Relaxed crystal structures

Ag3PO4 (P-43n), relaxed in r2SCANh:
{"group": "P-43n", "cell": {"a": 6.014}, "sites": [["Ag", "6c", 0.25, 0.5, 0], ["P", "2a", 0, 0, 0], ["O", "8e", 0.1484, 0.1484, 0.1484]]}

Ag24TaO4(PO4)7 (I23), relaxed in r2SCANh:
{"group": "I23", "cell": {"a": 12.083}, "sites": [["Ta", "2a", 0, 0, 0], ["P", "6b", 0, 0.5, 0.5], ["P", "8c", 0.2582, 0.2582, 0.2582], ["Ag", "24f", 0.1268, 0.2587, 0.0069], ["Ag", "24f", 0.3733, 0.2475, 0.0043], ["O", "8c", 0.0887, 0.0887, 0.0887], ["O", "24f", 0.5738, 0.074, 0.0738], ["O", "8c", 0.3319, 0.3319, 0.3319], ["O", "24f", 0.3318, 0.1846, 0.1835]]}

Ag24PaO4(PO4)7 (I23), relaxed in r2SCANh:
{"group": "I23", "cell": {"a": 12.072}, "sites": [["Pa", "2a", 0, 0, 0], ["P", "6b", 0, 0.5, 0.5], ["P", "8c", 0.2763, 0.2763, 0.2763], ["Ag", "24f", 0.1205, 0.2683, 0.0244], ["Ag", "24f", 0.3653, 0.241, 0.0173], ["O", "8c", 0.0994, 0.0994, 0.0994], ["O", "24f", 0.5743, 0.0731, 0.0743], ["O", "8c", 0.3497, 0.3497, 0.3497], ["O", "24f", 0.3486, 0.2006, 0.202]]}

Ag24BiO4(PO4)7 (I23), relaxed in r2SCANh:
{"group": "I23", "cell": {"a": 12.103}, "sites": [["Bi", "2a", 0, 0, 0], ["P", "6b", 0, 0.5, 0.5], ["P", "8c", 0.2628, 0.2628, 0.2628], ["Ag", "24f", 0.1248, 0.2632, 0.0107], ["Ag", "24f", 0.3705, 0.2457, 0.0073], ["O", "8c", 0.0957, 0.0957, 0.0957], ["O", "24f", 0.5734, 0.0739, 0.0738], ["O", "8c", 0.3363, 0.3363, 0.3363], ["O", "24f", 0.336, 0.1888, 0.1883]]}

Ag24BiO4(PO4)7 (I23), relaxed in HSEsol:
{"group": "I23", "cell": {"a": 12.014}, "sites": [["Bi", "2a", 0, 0, 0], ["P", "6b", 0, 0.5, 0.5], ["P", "8c", 0.2613, 0.2613, 0.2613], ["Ag", "24f", 0.1247, 0.2625, 0.009], ["Ag", "24f", 0.3705, 0.2464, 0.0056], ["O", "8c", 0.0955, 0.0955, 0.0955], ["O", "24f", 0.5739, 0.0743, 0.0742], ["O", "8c", 0.3352, 0.3352, 0.3352], ["O", "24f", 0.3351, 0.1879, 0.1856]]}

Ag23PbCdO4(PO4)7 (P1), relaxed in r2SCANh:
{"group": "P1", "cell": {"a": 10.446, "b": 10.435, "c": 10.45, "alpha": 108.1, "beta": 109.78, "gamma": 109.64}, "sites": [["Pb", "1a", 0.0024, 0.0001, 0.007], ["Cd", "1a", 0.2659, 0.1458, 0.4059], ["Ag", "1a", 0.1566, 0.4029, 0.271], ["Ag", "1a", 0.4086, 0.2691, 0.1565], ["Ag", "1a", 0.7472, 0.8944, 0.6277], ["Ag", "1a", 0.8958, 0.6241, 0.7519], ["Ag", "1a", 0.6246, 0.754, 0.9001], ["Ag", "1a", 0.2502, 0.8725, 0.1471], ["Ag", "1a", 0.8817, 0.1636, 0.2474], ["Ag", "1a", 0.1606, 0.2464, 0.8892], ["Ag", "1a", 0.7258, 0.1091, 0.8592], ["Ag", "1a", 0.1031, 0.8625, 0.7253], ["Ag", "1a", 0.8578, 0.7098, 0.1045], ["Ag", "1a", 0.2516, 0.4193, 0.6629], ["Ag", "1a", 0.4019, 0.643, 0.2563], ["Ag", "1a", 0.6539, 0.2577, 0.4044], ["Ag", "1a", 0.7612, 0.6569, 0.4055], ["Ag", "1a", 0.6495, 0.3998, 0.7675], ["Ag", "1a", 0.3965, 0.764, 0.6499], ["Ag", "1a", 0.2274, 0.6372, 0.8919], ["Ag", "1a", 0.6397, 0.8913, 0.2331], ["Ag", "1a", 0.9054, 0.2328, 0.6453], ["Ag", "1a", 0.7497, 0.3504, 0.1231], ["Ag", "1a", 0.354, 0.125, 0.7587], ["Ag", "1a", 0.1368, 0.7498, 0.3694], ["P", "1a", 0.0005, 0.5077, 0.4991], ["P", "1a", 0.5024, 0.0062, 0.4984], ["P", "1a", 0.501, 0.4982, 0.0059], ["P", "1a", 0.5135, 0.5178, 0.5244], ["P", "1a", 0.0041, -0.0021, 0.458], ["P", "1a", 0.0016, 0.4672, 0.0017], ["P", "1a", 0.464, -0.0061, -0.0051], ["O", "1a", 0.2029, 0.182, 0.2061], ["O", "1a", -0.0042, 0.0069, 0.8073], ["O", "1a", -0.0023, 0.797, -0.006], ["O", "1a", 0.8048, 0.0027, 0.0053], ["O", "1a", 0.6586, 0.6582, 0.6714], ["O", "1a", 0.0007, -0.0175, 0.3048], ["O", "1a", 0.0068, 0.3274, 0.0185], ["O", "1a", 0.3179, -0.0021, -0.0064], ["O", "1a", 0.1444, 0.6531, 0.6448], ["O", "1a", 0.6464, 0.6465, 0.1478], ["O", "1a", 0.6461, 0.1467, 0.6476], ["O", "1a", -0.0109, 0.5178, 0.3526], ["O", "1a", 0.5112, 0.3539, 0.0037], ["O", "1a", 0.351, 0.0024, 0.4944], ["O", "1a", 0.012, 0.3611, 0.4915], ["O", "1a", 0.352, 0.4891, 0.0121], ["O", "1a", 0.5037, 0.0169, 0.3543], ["O", "1a", 0.851, 0.4936, 0.5081], ["O", "1a", 0.4889, 0.5028, 0.8553], ["O", "1a", 0.5001, 0.8547, 0.4902], ["O", "1a", 0.3644, 0.5259, 0.5121], ["O", "1a", 0.5264, 0.5127, 0.3799], ["O", "1a", 0.4966, 0.3652, 0.5299], ["O", "1a", 0.9916, 0.8514, 0.4705], ["O", "1a", 0.8479, 0.462, 0.99], ["O", "1a", 0.464, 0.9906, 0.8452], ["O", "1a", 0.003, 0.4573, 0.8506], ["O", "1a", 0.4617, 0.8454, -0.0008], ["O", "1a", 0.8678, 0.0212, 0.4654], ["O", "1a", 0.6122, 0.1373, 0.1388], ["O", "1a", 0.165, 0.142, 0.5881], ["O", "1a", 0.1437, 0.6195, 0.1416]]}

Ag23PbHgO4(PO4)7 (P1), relaxed in r2SCANh:
{"group": "P1", "cell": {"a": 10.457, "b": 10.499, "c": 10.528, "alpha": 109.68, "beta": 109.81, "gamma": 108.93}, "sites": [["Pb", "1a", -0.0053, -0.0091, -0.0123], ["Hg", "1a", 0.2644, 0.1103, 0.3539], ["Ag", "1a", 0.1557, 0.4089, 0.2752], ["Ag", "1a", 0.4077, 0.273, 0.1539], ["Ag", "1a", 0.7471, 0.8631, 0.5858], ["Ag", "1a", 0.8994, 0.622, 0.7522], ["Ag", "1a", 0.6241, 0.7529, 0.8977], ["Ag", "1a", 0.2515, 0.8339, 0.1118], ["Ag", "1a", 0.8818, 0.154, 0.2436], ["Ag", "1a", 0.1627, 0.2529, 0.8882], ["Ag", "1a", 0.7208, 0.0821, 0.8375], ["Ag", "1a", 0.1099, 0.8567, 0.7252], ["Ag", "1a", 0.8595, 0.719, 0.1052], ["Ag", "1a", 0.2536, 0.366, 0.6019], ["Ag", "1a", 0.4048, 0.6486, 0.2561], ["Ag", "1a", 0.6481, 0.2565, 0.4017], ["Ag", "1a", 0.7567, 0.6085, 0.3583], ["Ag", "1a", 0.6553, 0.4046, 0.7658], ["Ag", "1a", 0.3971, 0.7652, 0.6522], ["Ag", "1a", 0.2388, 0.5968, 0.8547], ["Ag", "1a", 0.6413, 0.8929, 0.2332], ["Ag", "1a", 0.8961, 0.2323, 0.6413], ["Ag", "1a", 0.7475, 0.3343, 0.1019], ["Ag", "1a", 0.3476, 0.1189, 0.7505], ["Ag", "1a", 0.1192, 0.743, 0.3583], ["P", "1a", -0.0012, 0.4985, 0.4995], ["P", "1a", 0.4947, 0.0063, 0.4984], ["P", "1a", 0.5031, 0.5015, 0.0008], ["P", "1a", 0.5227, 0.5272, 0.5205], ["P", "1a", -0.005, -0.0061, 0.4683], ["P", "1a", 0.001, 0.4692, 0.0014], ["P", "1a", 0.4658, 0.0002, 0.0037], ["O", "1a", 0.1849, 0.183, 0.2048], ["O", "1a", 0.0091, 0.009, 0.8052], ["O", "1a", -0.0026, 0.7992, -0.0036], ["O", "1a", 0.8002, -0.0027, -0.0072], ["O", "1a", 0.6671, 0.6831, 0.657], ["O", "1a", -0.0184, -0.0128, 0.3164], ["O", "1a", 0.0126, 0.3327, 0.017], ["O", "1a", 0.3256, 0.0085, 0.017], ["O", "1a", 0.146, 0.6424, 0.6503], ["O", "1a", 0.6502, 0.6463, 0.1508], ["O", "1a", 0.641, 0.139, 0.6546], ["O", "1a", -0.0036, 0.5055, 0.3556], ["O", "1a", 0.5042, 0.3534, -0.0076], ["O", "1a", 0.3501, 0.0267, 0.4957], ["O", "1a", -0.0045, 0.3483, 0.4926], ["O", "1a", 0.3553, 0.5002, 0.006], ["O", "1a", 0.5073, 0.0153, 0.3603], ["O", "1a", 0.8515, 0.5, 0.5039], ["O", "1a", 0.4977, 0.5114, 0.8559], ["O", "1a", 0.4624, 0.847, 0.4824], ["O", "1a", 0.3732, 0.5249, 0.5222], ["O", "1a", 0.5096, 0.5105, 0.3642], ["O", "1a", 0.5323, 0.3887, 0.5353], ["O", "1a", 1.0002, 0.8505, 0.4735], ["O", "1a", 0.8474, 0.4623, 0.9932], ["O", "1a", 0.4493, 0.9871, 0.8475], ["O", "1a", 0.0002, 0.4618, 0.8519], ["O", "1a", 0.4669, 0.8549, 0.0087], ["O", "1a", 0.8483, -0.0049, 0.4762], ["O", "1a", 0.6186, 0.1488, 0.1421], ["O", "1a", 0.1437, 0.1448, 0.6102], ["O", "1a", 0.1422, 0.6255, 0.1454]]}

Ag23PbZnO4(PO4)7 (P1), relaxed in r2SCANh:
{"group": "P1", "cell": {"a": 10.459, "b": 10.373, "c": 10.486, "alpha": 107.13, "beta": 110.7, "gamma": 109.84}, "sites": [["Pb", "1a", -0.0007, -0.0054, 0.0093], ["Zn", "1a", 0.2759, 0.1426, 0.3909], ["Ag", "1a", 0.1589, 0.3952, 0.2622], ["Ag", "1a", 0.3882, 0.2576, 0.1358], ["Ag", "1a", 0.7337, 0.8909, 0.6283], ["Ag", "1a", 0.8878, 0.6177, 0.755], ["Ag", "1a", 0.601, 0.7525, 0.8702], ["Ag", "1a", 0.2536, 0.8578, 0.1353], ["Ag", "1a", 0.8907, 0.1732, 0.2577], ["Ag", "1a", 0.1443, 0.2467, 0.8761], ["Ag", "1a", 0.73, 0.1121, 0.8642], ["Ag", "1a", 0.0897, 0.8585, 0.7209], ["Ag", "1a", 0.8374, 0.7116, 0.0874], ["Ag", "1a", 0.2511, 0.4092, 0.6578], ["Ag", "1a", 0.413, 0.6513, 0.2638], ["Ag", "1a", 0.6429, 0.2631, 0.3909], ["Ag", "1a", 0.7633, 0.6681, 0.4131], ["Ag", "1a", 0.6347, 0.3884, 0.7699], ["Ag", "1a", 0.3636, 0.7567, 0.6174], ["Ag", "1a", 0.2324, 0.6276, 0.8842], ["Ag", "1a", 0.6511, 0.8915, 0.2343], ["Ag", "1a", 0.8866, 0.2333, 0.6334], ["Ag", "1a", 0.7497, 0.3448, 0.1233], ["Ag", "1a", 0.3624, 0.1133, 0.7554], ["Ag", "1a", 0.1113, 0.7489, 0.3411], ["P", "1a", -0.0013, 0.5116, 0.5024], ["P", "1a", 0.501, 0.011, 0.4928], ["P", "1a", 0.5017, 0.4948, 0.0116], ["P", "1a", 0.5019, 0.5048, 0.5223], ["P", "1a", 0.0236, 0.0204, 0.4846], ["P", "1a", 0.0027, 0.4659, 0.0012], ["P", "1a", 0.4665, -0.0167, -0.0094], ["O", "1a", 0.2176, 0.1592, 0.2024], ["O", "1a", -0.0214, -0.0088, 0.8037], ["O", "1a", -0.0116, 0.7892, 0.001], ["O", "1a", 0.814, 0.0128, 0.0214], ["O", "1a", 0.6437, 0.6379, 0.6788], ["O", "1a", 0.0648, 0.0545, 0.366], ["O", "1a", 0.0171, 0.3268, 0.0171], ["O", "1a", 0.3109, -0.0337, -0.0209], ["O", "1a", 0.1449, 0.6582, 0.6476], ["O", "1a", 0.6572, 0.6415, 0.1482], ["O", "1a", 0.6419, 0.1476, 0.6481], ["O", "1a", -0.0126, 0.5197, 0.3559], ["O", "1a", 0.5045, 0.3488, 0.0169], ["O", "1a", 0.3471, 0.0126, 0.4727], ["O", "1a", 0.0094, 0.3654, 0.5005], ["O", "1a", 0.3619, 0.5021, 0.0255], ["O", "1a", 0.5193, 0.0192, 0.3558], ["O", "1a", 0.8504, 0.5007, 0.5118], ["O", "1a", 0.4851, 0.4881, 0.8571], ["O", "1a", 0.4884, 0.856, 0.4905], ["O", "1a", 0.3513, 0.5134, 0.5019], ["O", "1a", 0.5309, 0.514, 0.3905], ["O", "1a", 0.4758, 0.3461, 0.5204], ["O", "1a", -0.0037, 0.8572, 0.461], ["O", "1a", 0.8467, 0.4507, 0.989], ["O", "1a", 0.4716, 0.9882, 0.8458], ["O", "1a", 0.0021, 0.4608, 0.8517], ["O", "1a", 0.4775, 0.838, -0.0046], ["O", "1a", 0.8729, 0.0271, 0.4646], ["O", "1a", 0.607, 0.1307, 0.1372], ["O", "1a", 0.1624, 0.1477, 0.6475], ["O", "1a", 0.144, 0.6186, 0.1434]]}
